Relaxed structures: Pmc21 ScAlN2(110) [wurtzite (10-10)] on F-43m BeTe(110)

2 cells of ScAlN2(110) on 3 of BeTe(110), with [1-10] along [1-1-2]; the film is strained by +1.9% and −0.9% in the plane and −0.8% along its normal. The learned potential PET-MAD placed the film on the substrate, for up to three pairs of terminations. DFT then relaxed up to 6 Å on each side of the interface, with the rest of the substrate held and the rest of the film rigid, and the same atoms of each slab alone.

The strained slab of Pmc21 ScAlN2(110) [wurtzite (10-10)] alone (28 Al, 56 N and 28 Sc atoms), relaxed in r2SCAN+rVV10:
112
Lattice="3.9915 5.6448 0 -7.983 5.6448 0 0 0 32" pbc="T T F"
Sc -0.178 3.416 6.9
Sc -4.17 6.239 6.9
N 3.462 5.296 6.983
N -0.529 8.119 6.983
N 1.399 2.225 7.077
N -2.592 5.047 7.077
Al 1.978 6.217 7.324
Al -2.013 9.039 7.324
N -1.652 2.295 7.789
Al -3.174 3.428 7.832
N -5.644 5.118 7.789
Al -7.165 6.25 7.832
Sc -1.166 6.37 7.818
Sc -5.157 9.193 7.818
N 0.6 5.114 7.912
N -3.391 7.936 7.912
N 0.514 0.781 9.796
Sc -1.196 2.1 9.814
N -3.478 3.604 9.796
N 2.526 3.909 9.847
Sc -5.187 4.923 9.814
Al 0.927 4.891 9.834
N -1.465 6.731 9.847
Al -3.065 7.714 9.834
Sc -2.139 5.006 10.72
N 1.379 6.512 10.652
Al -0.117 7.678 10.719
Sc -6.131 7.829 10.72
N -2.613 9.335 10.652
Al -4.109 10.501 10.719
N -0.34 3.786 10.769
N -4.331 6.608 10.769
N 3.556 5.047 12.628
Sc 1.811 6.335 12.649
N -0.435 7.869 12.628
Sc -2.18 9.158 12.649
N 1.555 2.534 12.723
Al -0.045 3.539 12.666
N -2.436 5.357 12.723
Al -4.036 6.361 12.666
N 0.393 5.136 13.534
N -3.598 7.958 13.534
N -1.3 2.401 13.629
Sc -3.101 3.622 13.607
N -5.292 5.224 13.629
Al -1.084 6.309 13.591
Sc -7.093 6.445 13.607
Al -5.075 9.132 13.591
Al -1.002 2.186 15.539
N 2.599 3.693 15.501
Al -4.993 5.008 15.539
Sc 0.854 4.982 15.522
N -1.392 6.516 15.501
Sc -3.137 7.805 15.522
N 0.598 1.181 15.596
N -3.393 4.003 15.596
N -0.564 3.783 16.407
N -4.555 6.605 16.407
Al -2.04 4.956 16.464
N 1.734 6.693 16.502
Al -6.032 7.778 16.464
Sc -0.066 7.914 16.48
N -2.257 9.515 16.502
Sc -4.058 10.736 16.48
N 1.642 2.34 18.373
Sc -0.103 3.629 18.395
N -2.349 5.163 18.373
Sc -4.094 6.451 18.395
Al 2.033 6.477 18.412
Al -1.959 9.3 18.412
N 3.633 5.473 18.469
N -0.359 8.295 18.469
N -1.521 2.429 19.28
Al -2.997 3.603 19.337
N -5.512 5.252 19.28
Al -6.989 6.425 19.337
N 0.777 5.34 19.375
Sc -1.023 6.561 19.353
N -3.214 8.162 19.375
Sc -5.015 9.383 19.353
N 0.667 0.971 21.233
N -3.324 3.793 21.233
Sc -1.084 2.263 21.276
Sc -5.075 5.085 21.276
Al 1.055 5.113 21.283
Al -2.936 7.935 21.283
N 2.655 4.092 21.353
N -1.336 6.915 21.353
N -0.211 3.991 22.212
Sc -2.021 5.168 22.18
N 1.502 6.698 22.16
N -4.203 6.813 22.212
Al 0.043 7.88 22.168
Sc -6.013 7.99 22.18
N -2.489 9.52 22.16
Al -3.949 10.702 22.168
N 3.721 5.28 24.091
N -0.271 8.102 24.091
N 1.633 2.709 24.211
Al 0.048 3.764 24.179
N -2.359 5.532 24.211
Sc 1.94 6.53 24.189
Al -3.943 6.586 24.179
Sc -2.051 9.353 24.189
Al -0.854 6.441 24.677
Al -4.846 9.263 24.677
N -1.278 2.668 24.949
N -5.269 5.49 24.949
N 0.506 5.35 25.034
N -3.485 8.172 25.034
Sc -2.932 3.772 25.108
Sc -6.923 6.595 25.108
